Relaxed structures from a DFT study of the hcp Ru(0001) / 4 atomic planes of rock-salt TiC(001) / hcp Ru(0001) junction

They can include metastable forms and reference structures, such as a clean host or a free molecule. Learned potentials proposed many of the starting structures, and made any amorphous part.

The stack (C40Ru148Ti40), relaxed in r2SCAN under constraints:
228
Lattice="9.7257 0 0 0.25 9.7209 0 0 0 41" pbc="T T F"
Ru 8.226 0.434 6.5
Ru 1.11 1.082 6.5
Ru 3.72 1.73 6.5
Ru 6.33 2.378 6.5
Ru 8.941 3.026 6.5
Ru 1.825 3.674 6.5
Ru 4.435 4.322 6.5
Ru 7.046 4.97 6.5
Ru 9.656 5.618 6.5
Ru 2.54 6.266 6.5
Ru 5.15 6.914 6.5
Ru 7.761 7.562 6.5
Ru 0.645 8.21 6.5
Ru 3.255 8.858 6.5
Ru 5.865 9.507 6.5
Ru 2.608 0.646 8.634
Ru 5.219 1.294 8.634
Ru 7.829 1.943 8.634
Ru 0.713 2.591 8.634
Ru 3.324 3.239 8.634
Ru 5.934 3.887 8.634
Ru 8.544 4.535 8.634
Ru 1.428 5.183 8.634
Ru 4.039 5.831 8.634
Ru 6.649 6.479 8.634
Ru 9.259 7.127 8.634
Ru 2.143 7.775 8.634
Ru 4.754 8.423 8.634
Ru 7.364 9.071 8.634
Ru 9.974 9.719 8.634
Ru 1.116 1.084 10.747
Ru 8.931 3.015 10.749
Ru 1.836 3.681 10.742
Ru 9.648 5.615 10.738
Ru 2.554 6.275 10.747
Ru 0.639 8.212 10.746
Ru 3.27 8.866 10.749
Ru 8.216 0.429 10.767
Ru 3.733 1.737 10.762
Ru 6.324 2.379 10.782
Ru 4.445 4.333 10.78
Ru 7.035 4.972 10.77
Ru 5.149 6.928 10.777
Ru 7.746 7.563 10.769
Ru 5.862 9.505 10.784
Ru 0.738 2.595 12.832
Ru 1.418 5.215 12.83
Ru 9.261 7.109 12.849
Ru 2.133 7.811 12.842
Ru 0.282 9.718 12.849
Ru 2.615 0.657 12.87
Ru 7.819 1.924 12.91
Ru 3.34 3.251 12.893
Ru 8.542 4.516 12.866
Ru 4.058 5.841 12.932
Ru 5.242 1.296 12.953
Ru 5.942 3.89 12.953
Ru 6.636 6.482 12.955
Ru 4.741 8.435 13.003
Ru 7.354 9.063 12.957
Ru 9.017 2.894 14.916
Ru 1.811 3.769 14.919
Ru 2.494 6.331 14.897
Ru 8.304 0.351 14.959
Ru 3.703 1.75 14.968
Ru 7.11 5.023 15.022
Ru 9.695 5.484 14.997
Ru 7.82 7.56 14.981
Ru 1.172 1.193 15.113
Ru 6.409 2.446 15.124
Ru 4.385 4.275 15.066
Ru 0.619 8.148 15.081
Ru 3.153 8.91 15.064
Ru 5.119 6.862 15.163
Ru 5.906 9.525 15.186
C 2.092 7.652 16.532
C 2.774 0.794 16.583
C 8.838 8.61 16.75
C 9.631 1.813 16.898
C 0.973 4.717 16.945
C 7.775 5.676 17.082
C 6.711 2.737 17.207
Ti 1.907 2.783 17.238
C 3.913 3.781 17.153
Ti 9.728 6.644 17.241
C 4.946 6.694 17.244
Ti 1.055 9.571 17.224
Ti 7.609 0.863 17.305
Ti 4.831 1.817 17.303
Ti 8.681 3.779 17.267
Ti 5.843 4.714 17.327
Ti 3.026 5.638 17.257
Ti 6.846 7.626 17.326
Ti 4.104 8.576 17.317
C 5.949 9.568 17.258
Ti 9.658 1.795 19.345
C 1.894 2.759 19.303
C 8.735 3.745 19.345
Ti 0.984 4.73 19.331
C 2.937 5.699 19.332
C 9.787 6.674 19.314
C 1.105 9.572 19.302
Ti 2.817 0.812 19.437
C 7.69 0.824 19.374
C 4.772 1.791 19.389
Ti 6.757 2.772 19.372
Ti 3.864 3.727 19.36
C 5.839 4.717 19.4
Ti 7.806 5.7 19.36
Ti 4.911 6.657 19.404
Ti 2.029 7.637 19.424
C 6.898 7.637 19.395
C 3.978 8.606 19.383
Ti 8.857 8.61 19.399
Ti 5.961 9.578 19.41
Ti 8.735 3.756 21.417
C 0.963 4.721 21.441
C 2.824 0.822 21.476
Ti 7.675 0.84 21.513
Ti 4.796 1.784 21.514
C 9.641 1.812 21.476
Ti 1.883 2.776 21.474
C 6.765 2.778 21.516
C 3.876 3.74 21.486
Ti 5.831 4.715 21.484
Ti 2.965 5.688 21.492
C 7.809 5.683 21.487
Ti 9.779 6.658 21.464
C 2.021 7.634 21.462
Ti 6.872 7.637 21.52
Ti 4.011 8.592 21.543
C 8.854 8.609 21.478
Ti 1.09 9.582 21.495
C 4.925 6.654 21.583
C 5.966 9.574 21.599
Ti 2.799 0.812 23.544
Ti 3.804 3.716 23.537
Ti 1.034 4.74 23.505
Ti 7.81 5.752 23.525
Ti 2.032 7.633 23.525
Ti 8.85 8.603 23.529
Ti 9.687 1.791 23.556
C 1.882 2.819 23.62
Ti 6.756 2.811 23.56
C 2.92 5.704 23.637
Ti 4.901 6.638 23.717
Ti 5.964 9.542 23.732
C 1.107 9.619 23.709
C 7.656 0.819 23.849
C 9.797 6.68 23.829
C 6.886 7.601 23.784
C 3.974 8.569 23.756
C 4.783 1.768 23.871
C 5.78 4.687 23.93
C 8.702 3.854 24.107
Ru 7.095 4.475 25.648
Ru 6.352 1.784 25.742
Ru 1.875 3.202 25.677
Ru 9.549 5.338 25.658
Ru 2.635 5.865 25.669
Ru 7.68 7.273 25.73
Ru 0.558 7.829 25.731
Ru 3.394 8.546 25.711
Ru 8.243 0.097 25.807
Ru 1.134 0.612 25.755
Ru 3.855 1.461 25.802
Ru 8.937 2.691 25.834
Ru 4.606 4.131 25.859
Ru 2.65 0.307 27.846
Ru 0.753 2.22 27.845
Ru 3.345 2.919 27.849
Ru 1.436 4.811 27.791
Ru 6.638 6.106 27.843
Ru 2.173 7.402 27.808
Ru 4.821 8.056 27.825
Ru 5.248 0.898 27.918
Ru 7.843 1.583 27.893
Ru 5.983 3.503 27.896
Ru 8.58 4.19 27.895
Ru 4.07 5.532 27.858
Ru 9.303 6.765 27.866
Ru 7.337 8.713 27.872
Ru 0.294 9.349 27.868
Ru 8.249 0.065 29.99
Ru 1.142 0.721 29.984
Ru 3.743 1.375 29.991
Ru 6.357 2.01 30.007
Ru 8.973 2.671 30.007
Ru 1.858 3.319 29.979
Ru 4.461 3.972 29.988
Ru 7.07 4.613 29.982
Ru 9.687 5.267 29.989
Ru 2.561 5.905 29.973
Ru 5.175 6.561 29.972
Ru 7.779 7.201 29.971
Ru 0.675 7.851 29.973
Ru 3.288 8.492 29.964
Ru 5.888 9.133 29.989
Ru 2.635 0.286 32.112
Ru 5.246 0.934 32.112
Ru 7.856 1.582 32.112
Ru 0.74 2.23 32.112
Ru 3.35 2.878 32.112
Ru 5.961 3.526 32.112
Ru 8.571 4.174 32.112
Ru 1.455 4.823 32.112
Ru 4.066 5.471 32.112
Ru 6.676 6.119 32.112
Ru 9.286 6.767 32.112
Ru 2.17 7.415 32.112
Ru 4.781 8.063 32.112
Ru 7.391 8.711 32.112
Ru 0.275 9.359 32.112
Ru 8.253 0.073 34.246
Ru 1.137 0.721 34.246
Ru 3.747 1.369 34.246
Ru 6.357 2.018 34.246
Ru 8.968 2.666 34.246
Ru 1.852 3.314 34.246
Ru 4.462 3.962 34.246
Ru 7.072 4.61 34.246
Ru 9.683 5.258 34.246
Ru 2.567 5.906 34.246
Ru 5.177 6.554 34.246
Ru 7.788 7.202 34.246
Ru 0.672 7.85 34.246
Ru 3.282 8.498 34.246
Ru 5.892 9.146 34.246

One of the parted halves (C40Ru75Ti40), relaxed in r2SCAN with the first 30 atoms held:
155
Lattice="9.7257 0 0 0.25 9.7209 0 0 0 41" pbc="T T F"
Ru 8.226 0.434 6.5
Ru 1.11 1.082 6.5
Ru 3.72 1.73 6.5
Ru 6.33 2.378 6.5
Ru 8.941 3.026 6.5
Ru 1.825 3.674 6.5
Ru 4.435 4.322 6.5
Ru 7.046 4.97 6.5
Ru 9.656 5.618 6.5
Ru 2.54 6.266 6.5
Ru 5.15 6.914 6.5
Ru 7.761 7.562 6.5
Ru 0.645 8.21 6.5
Ru 3.255 8.858 6.5
Ru 5.865 9.507 6.5
Ru 2.608 0.646 8.634
Ru 5.219 1.294 8.634
Ru 7.829 1.943 8.634
Ru 0.713 2.591 8.634
Ru 3.324 3.239 8.634
Ru 5.934 3.887 8.634
Ru 8.544 4.535 8.634
Ru 1.428 5.183 8.634
Ru 4.039 5.831 8.634
Ru 6.649 6.479 8.634
Ru 9.259 7.127 8.634
Ru 2.143 7.775 8.634
Ru 4.754 8.423 8.634
Ru 7.364 9.071 8.634
Ru 9.974 9.719 8.634
Ru 1.104 1.083 10.747
Ru 3.736 1.737 10.749
Ru 1.831 3.676 10.748
Ru 9.647 5.607 10.75
Ru 2.552 6.273 10.744
Ru 0.637 8.206 10.738
Ru 3.27 8.867 10.748
Ru 8.211 0.435 10.768
Ru 6.327 2.376 10.785
Ru 8.931 3.022 10.767
Ru 4.449 4.329 10.762
Ru 7.039 4.972 10.784
Ru 5.161 6.925 10.782
Ru 7.751 7.564 10.771
Ru 5.864 9.52 10.778
Ru 2.598 0.681 12.842
Ru 0.748 2.587 12.848
Ru 1.454 5.187 12.833
Ru 2.135 7.805 12.829
Ru 0.252 9.7 12.849
Ru 3.33 3.249 12.87
Ru 8.535 4.517 12.914
Ru 4.056 5.842 12.895
Ru 9.259 7.108 12.868
Ru 4.775 8.432 12.935
Ru 5.205 1.305 13.003
Ru 7.82 1.936 12.954
Ru 5.957 3.889 12.955
Ru 6.658 6.482 12.957
Ru 7.352 9.074 12.955
Ru 9.734 5.49 14.918
Ru 2.528 6.36 14.928
Ru 3.21 8.92 14.901
Ru 8.287 0.438 14.974
Ru 9.019 2.946 14.957
Ru 4.417 4.339 14.97
Ru 7.83 7.619 15.029
Ru 0.689 8.079 14.991
Ru 1.083 1.015 15.085
Ru 3.617 1.778 15.065
Ru 1.885 3.781 15.119
Ru 7.129 5.038 15.126
Ru 5.1 6.864 15.072
Ru 6.372 2.394 15.184
Ru 5.836 9.451 15.162
C 2.554 0.514 16.532
C 3.484 3.38 16.582
C 9.304 1.467 16.767
C 0.62 4.394 16.916
C 1.684 7.298 16.971
C 8.487 8.251 17.109
Ti 1.516 2.433 17.224
C 7.426 5.321 17.217
Ti 2.616 5.368 17.244
C 4.624 6.364 17.165
Ti 0.711 9.216 17.242
C 5.657 9.274 17.242
Ti 7.313 0.48 17.32
Ti 4.566 1.436 17.308
C 6.412 2.43 17.251
Ti 8.325 3.445 17.298
Ti 5.545 4.406 17.296
Ti 9.394 6.357 17.274
Ti 6.557 7.295 17.326
Ti 3.732 8.216 17.261
C 1.568 2.427 19.317
C 2.606 5.34 19.331
C 0.776 9.252 19.329
Ti 2.488 0.494 19.444
C 7.366 0.494 19.392
C 4.431 1.469 19.384
Ti 9.323 1.464 19.407
Ti 6.425 2.442 19.394
Ti 3.525 3.397 19.45
C 8.409 3.404 19.371
Ti 0.643 4.379 19.361
C 5.478 4.376 19.386
Ti 7.476 5.361 19.387
Ti 4.575 6.309 19.373
C 9.452 6.323 19.355
Ti 1.691 7.305 19.354
C 6.555 7.296 19.404
C 3.644 8.278 19.353
Ti 8.521 8.272 19.383
Ti 5.621 9.232 19.396
C 2.482 0.489 21.508
Ti 7.346 0.491 21.514
Ti 4.466 1.457 21.528
C 9.321 1.464 21.508
Ti 1.552 2.441 21.516
C 6.427 2.436 21.541
C 3.528 3.408 21.512
Ti 8.394 3.414 21.509
C 0.642 4.382 21.503
Ti 5.511 4.384 21.516
Ti 2.604 5.361 21.502
C 7.474 5.351 21.532
C 4.577 6.326 21.526
Ti 9.446 6.326 21.496
C 1.687 7.295 21.502
Ti 6.55 7.295 21.511
Ti 3.661 8.255 21.51
C 8.524 8.267 21.522
Ti 0.76 9.231 21.507
C 5.628 9.239 21.539
Ti 2.482 0.489 23.589
Ti 9.32 1.462 23.587
Ti 6.428 2.437 23.604
Ti 3.529 3.409 23.593
Ti 0.641 4.382 23.58
Ti 7.478 5.354 23.599
Ti 4.577 6.321 23.594
Ti 1.686 7.296 23.581
Ti 8.523 8.266 23.592
Ti 5.627 9.237 23.604
C 7.354 0.492 23.711
C 4.449 1.464 23.705
C 1.562 2.435 23.687
C 8.398 3.406 23.703
C 5.496 4.38 23.708
C 2.606 5.351 23.692
C 9.446 6.321 23.699
C 6.553 7.296 23.715
C 3.653 8.27 23.698
C 0.768 9.239 23.691

One of the parted halves (Ru75), relaxed in r2SCAN with the first 30 atoms held:
75
Lattice="9.7257 0 0 0.25 9.7209 0 0 0 41" pbc="T T F"
Ru 9.161 0.332 32.224
Ru 2.046 0.981 32.224
Ru 4.656 1.629 32.224
Ru 7.266 2.277 32.224
Ru 0.151 2.925 32.224
Ru 2.761 3.573 32.224
Ru 5.371 4.221 32.224
Ru 7.981 4.869 32.224
Ru 0.866 5.517 32.224
Ru 3.476 6.165 32.224
Ru 6.086 6.813 32.224
Ru 8.696 7.461 32.224
Ru 1.581 8.109 32.224
Ru 4.191 8.757 32.224
Ru 6.801 9.405 32.224
Ru 3.544 0.545 34.358
Ru 6.154 1.193 34.358
Ru 8.765 1.841 34.358
Ru 1.649 2.489 34.358
Ru 4.259 3.137 34.358
Ru 6.869 3.785 34.358
Ru 9.48 4.434 34.358
Ru 2.364 5.082 34.358
Ru 4.974 5.73 34.358
Ru 7.585 6.378 34.358
Ru 0.469 7.026 34.358
Ru 3.079 7.674 34.358
Ru 5.689 8.322 34.358
Ru 8.3 8.97 34.358
Ru 1.184 9.618 34.358
Ru 3.542 0.539 25.884
Ru 6.153 1.188 25.885
Ru 8.763 1.835 25.884
Ru 1.647 2.484 25.884
Ru 4.257 3.131 25.884
Ru 6.868 3.781 25.884
Ru 9.479 4.428 25.884
Ru 2.362 5.076 25.884
Ru 4.973 5.723 25.884
Ru 7.582 6.372 25.884
Ru 0.467 7.02 25.884
Ru 3.077 7.669 25.884
Ru 5.688 8.317 25.885
Ru 8.297 8.965 25.884
Ru 1.183 9.613 25.884
Ru 9.16 0.331 27.942
Ru 2.045 0.979 27.942
Ru 4.655 1.628 27.942
Ru 7.266 2.276 27.942
Ru 0.15 2.924 27.942
Ru 2.76 3.571 27.942
Ru 5.37 4.22 27.941
Ru 7.981 4.868 27.942
Ru 0.865 5.516 27.941
Ru 3.475 6.164 27.942
Ru 6.085 6.812 27.941
Ru 8.695 7.46 27.942
Ru 1.58 8.108 27.941
Ru 4.19 8.756 27.942
Ru 6.8 9.404 27.942
Ru 3.545 0.541 30.091
Ru 6.155 1.189 30.091
Ru 8.766 1.837 30.091
Ru 1.65 2.485 30.091
Ru 4.26 3.133 30.091
Ru 6.87 3.781 30.091
Ru 9.481 4.429 30.091
Ru 2.365 5.077 30.091
Ru 4.976 5.725 30.091
Ru 7.585 6.373 30.091
Ru 0.47 7.021 30.091
Ru 3.08 7.67 30.091
Ru 5.69 8.318 30.091
Ru 8.301 8.966 30.091
Ru 1.185 9.614 30.091
